Relaxed structures: P42/nmc HgI2(001) on Pnna GeAsSe(001)

5 cells of HgI2(001) on 2 of GeAsSe(001), with [2-10] along [100]; the film is strained by +3.5% and +3.4% in the plane and −4.8% along its normal. The learned potential PET-MAD placed the film on the substrate, for up to three pairs of terminations. DFT then relaxed up to 6 Å on each side of the interface, with the rest of the substrate held and the rest of the film rigid, and the same atoms of each slab alone.

The interface (32 As, 32 Ge, 20 Hg, 40 I and 32 Se atoms), relaxed in r2SCAN+rVV10:
156
Lattice="10.1823 0 0 0 10.1889 0 0 0 60.48" pbc="T T F"
Se 4.739 1.583 7.437
Se 9.83 1.583 7.437
Se 2.9 8.609 7.435
Se 7.992 8.609 7.435
As 2.148 4.232 7.713
As 7.239 4.232 7.713
As 0.402 5.965 7.711
As 5.493 5.965 7.711
Ge 3.823 0 8.919
Ge 8.914 0 8.919
Ge 1.03 2.556 9.111
Ge 6.122 2.556 9.111
Ge 1.521 7.64 9.113
Ge 6.612 7.64 9.113
Ge 3.821 5.096 9.315
Ge 8.912 5.096 9.315
As 2.145 0.879 10.511
As 7.237 0.879 10.511
As 0.406 9.315 10.517
As 5.497 9.315 10.517
Se 4.718 3.491 10.791
Se 9.809 3.491 10.791
Se 2.925 6.698 10.79
Se 8.016 6.698 10.79
Se 2.181 3.502 13.414
Se 7.272 3.502 13.414
Se 0.365 6.687 13.414
Se 5.456 6.687 13.414
As 4.691 0.873 13.649
As 9.783 0.873 13.649
As 2.945 9.316 13.649
As 8.037 9.316 13.649
Ge 1.273 5.094 14.9
Ge 6.364 5.094 14.9
Ge 3.595 2.547 15.075
Ge 8.687 2.547 15.075
Ge 4.041 7.642 15.075
Ge 9.133 7.642 15.075
Ge 1.273 0 15.251
Ge 6.364 0 15.251
As 4.691 4.222 16.502
As 9.783 4.222 16.502
As 2.945 5.967 16.502
As 8.037 5.967 16.502
Se 2.181 1.592 16.737
Se 7.272 1.592 16.737
Se 0.365 8.597 16.737
Se 5.456 8.597 16.737
Se 4.726 1.592 19.335
Se 9.818 1.592 19.335
Se 2.91 8.597 19.335
Se 8.002 8.597 19.335
As 2.146 4.222 19.57
As 7.237 4.222 19.57
As 0.4 5.967 19.57
As 5.491 5.967 19.57
Ge 3.818 0 20.821
Ge 8.909 0 20.821
Ge 1.05 2.547 20.997
Ge 6.141 2.547 20.997
Ge 1.496 7.642 20.997
Ge 6.587 7.642 20.997
Ge 3.818 5.094 21.172
Ge 8.909 5.094 21.172
As 2.146 0.873 22.423
As 7.237 0.873 22.423
As 0.4 9.316 22.423
As 5.491 9.316 22.423
Se 4.726 3.502 22.658
Se 9.818 3.502 22.658
Se 2.91 6.687 22.658
Se 8.002 6.687 22.658
Se 7.234 3.483 25.25
Se 0.407 6.707 25.249
Se 2.209 3.467 25.308
Se 5.431 6.723 25.305
As 9.794 0.865 25.545
As 8.033 9.331 25.544
As 4.693 0.869 25.596
As 2.947 9.325 25.595
Ge 1.294 5.102 26.736
Ge 6.347 5.09 26.735
Ge 8.67 2.561 26.907
Ge 9.155 7.633 26.906
Ge 3.592 2.543 27.015
Ge 4.049 7.649 27.011
Ge 1.266 0.013 27.182
Ge 6.377 10.18 27.179
As 9.778 4.231 28.305
As 8.045 5.963 28.303
As 4.707 4.243 28.389
As 2.935 5.951 28.388
Se 7.289 1.629 28.613
Se 0.352 8.563 28.613
Se 2.172 1.595 28.682
Se 5.471 8.597 28.676
I 8.927 0.03 31.748
I 4.84 2.02 31.777
I 0.836 4.124 31.829
I 6.829 6.119 31.831
I 2.821 8.22 31.776
Hg 6.91 1.04 33.457
Hg 2.86 3.063 33.522
Hg 8.923 5.125 33.475
Hg 4.802 7.188 33.52
Hg 0.754 9.211 33.461
I 1.801 1.027 35.174
I 7.911 3.079 35.152
I 3.841 5.121 35.196
I 9.946 7.164 35.154
I 5.878 9.215 35.171
I 8.927 0.027 37.706
I 4.854 2.065 37.706
I 0.781 4.103 37.706
I 6.89 6.14 37.706
I 2.817 8.178 37.706
Hg 3.835 0.022 39.395
Hg 9.944 2.06 39.395
Hg 5.871 4.098 39.395
Hg 1.798 6.136 39.395
Hg 7.908 8.173 39.395
I 1.796 1.042 41.083
I 7.906 3.08 41.083
I 3.833 5.118 41.083
I 9.942 7.155 41.083
I 5.869 9.193 41.083
I 8.928 0.033 43.692
I 4.855 2.071 43.692
I 0.782 4.109 43.692
I 6.891 6.147 43.692
I 2.818 8.184 43.692
Hg 6.887 1.042 45.38
Hg 2.814 3.079 45.38
Hg 8.924 5.117 45.38
Hg 4.851 7.155 45.38
Hg 0.778 9.193 45.38
I 1.796 1.043 47.069
I 7.905 3.081 47.069
I 3.832 5.119 47.069
I 9.942 7.157 47.069
I 5.869 9.194 47.069
I 8.928 0.022 49.647
I 4.855 2.06 49.647
I 0.782 4.098 49.647
I 6.891 6.136 49.647
I 2.818 8.173 49.647
Hg 3.841 0.018 51.34
Hg 9.95 2.056 51.34
Hg 5.877 4.094 51.34
Hg 1.804 6.131 51.34
Hg 7.913 8.169 51.34
I 1.808 1.043 53.028
I 7.917 3.08 53.028
I 3.844 5.118 53.028
I 9.953 7.156 53.028
I 5.881 9.194 53.028

The strained slab of P42/nmc HgI2(001) alone (20 Hg and 40 I atoms), relaxed in r2SCAN+rVV10:
60
Lattice="10.1823 0 0 0 10.1889 0 0 0 34.56" pbc="T T F"
I 8.923 0.014 6.643
I 4.851 2.054 6.646
I 0.78 4.09 6.645
I 6.887 6.128 6.64
I 2.813 8.165 6.643
Hg 6.902 1.054 8.334
Hg 2.828 3.095 8.335
Hg 8.939 5.131 8.333
Hg 4.865 7.168 8.332
Hg 0.792 9.208 8.334
I 1.802 1.055 10.024
I 7.91 3.091 10.021
I 3.839 5.13 10.025
I 9.944 7.171 10.021
I 5.874 9.203 10.022
I 8.923 0.032 12.598
I 4.85 2.07 12.598
I 0.777 4.107 12.598
I 6.886 6.145 12.598
I 2.813 8.183 12.598
Hg 3.831 0.027 14.288
Hg 9.941 2.065 14.288
Hg 5.868 4.103 14.288
Hg 1.795 6.141 14.288
Hg 7.904 8.178 14.288
I 1.793 1.047 15.975
I 7.902 3.085 15.975
I 3.829 5.123 15.975
I 9.938 7.16 15.975
I 5.865 9.198 15.975
I 8.924 0.038 18.584
I 4.851 2.076 18.584
I 0.778 4.114 18.584
I 6.888 6.152 18.584
I 2.815 8.189 18.584
Hg 6.884 1.047 20.272
Hg 2.811 3.084 20.272
Hg 8.92 5.122 20.272
Hg 4.847 7.16 20.272
Hg 0.774 9.198 20.272
I 1.792 1.048 21.961
I 7.902 3.086 21.961
I 3.829 5.124 21.961
I 9.938 7.162 21.961
I 5.865 9.199 21.961
I 8.924 0.027 24.539
I 4.851 2.065 24.539
I 0.778 4.103 24.539
I 6.888 6.14 24.539
I 2.815 8.178 24.539
Hg 3.837 0.023 26.233
Hg 9.946 2.061 26.233
Hg 5.873 4.098 26.233
Hg 1.8 6.136 26.233
Hg 7.91 8.174 26.233
I 1.804 1.048 27.92
I 7.913 3.085 27.92
I 3.841 5.123 27.92
I 9.95 7.161 27.92
I 5.877 9.199 27.92
